Computed properties of HgAlPSe (R3m)

This crystal was derived from ZnAlPSe (R3m; itself a constructed crystal) by replacing Zn by Hg.

Method
The geometry is from r2SCAN (VASP, 450 eV cutoff) under symmetry constraints. Single-point runs followed with the hybrid HSE06 (VASP).

Computing times, on virtual CPUs of a shared AMD EPYC server
Method | k-points | One run
r2SCAN (VASP) | 9×9×9 | 3.9 min on 1 CPU
LAK (VASP) | 9×9×9 | 5.4 min on 1 CPU
HSE06 (VASP) | 5×5×5 | 3.5 min on 6 CPUs
M05 (VASP) | 5×5×5 | 5.1 min on 6 CPUs
One run is the wall time to compute the 4-atom cell from scratch, at fixed geometry with those k-points, plus any analysis of its bands, orbitals and charges, which differs between methods.

Spin-orbit coupling is left out of the properties listed below, though the crystal holds Hg. The formation energy's elemental references include orthorhombic P. For the thermal conductivity, force constants were fitted to randomly displaced supercells, with k-meshes of their own, for the phonons' Boltzmann equation with three-phonon, four-phonon and isotope scattering. The crystal is perfect, ordered and at its 0 K volume, and conduction and scattering by electrons are left out. With r2SCAN or PBEsol, half of about 90 measured crystals came within a fifth and nine in ten within a factor of 2, not counting the softest and most anharmonic, for which no value is given. Where no program gave Born charges under r2SCAN, PBEsol's were used, which in eleven tests changed a value by up to 4%. A learned potential lacks long-range dipole forces, and is typically 10 to 25% from DFT.

Structure
The crystal is trigonal (R3m). Its primitive cell in fractional coordinates:
a, b, c = 4.019, 4.019, 7.275 Å; α, β, γ = 90°, 106.04°, 120°
Al 0.0185 0.5092 0.5277
P 0.7504 0.8752 0.6256
Hg 0.9877 0.9939 0.9816
Se 0.787 0.3935 0.1805

Stability
At 0 K, r2SCAN finds no imaginary vibration at the zone centre.

Properties
Band gap (eV): r2SCAN gives 0.92, HSE06 gives 1.38
Formation energy (eV/atom): r2SCAN gives −0.478
Volume per atom (Å³): r2SCAN gives 24.11
Mean lattice thermal conductivity at 300 K (W/(m K)): r2SCAN gives 3.4

In r2SCAN the gap is direct; the valence edge is mainly Se p; the conduction edge is mainly Hg s and Se s. M05 typically makes a semiconductor's gap 0.8 eV too wide. The hybrid M05 in the program VASP disagrees on the band gap, giving 2.61 eV. All-electron PBEsol in the program FLEUR disagrees on the band gap, giving 0.42 eV.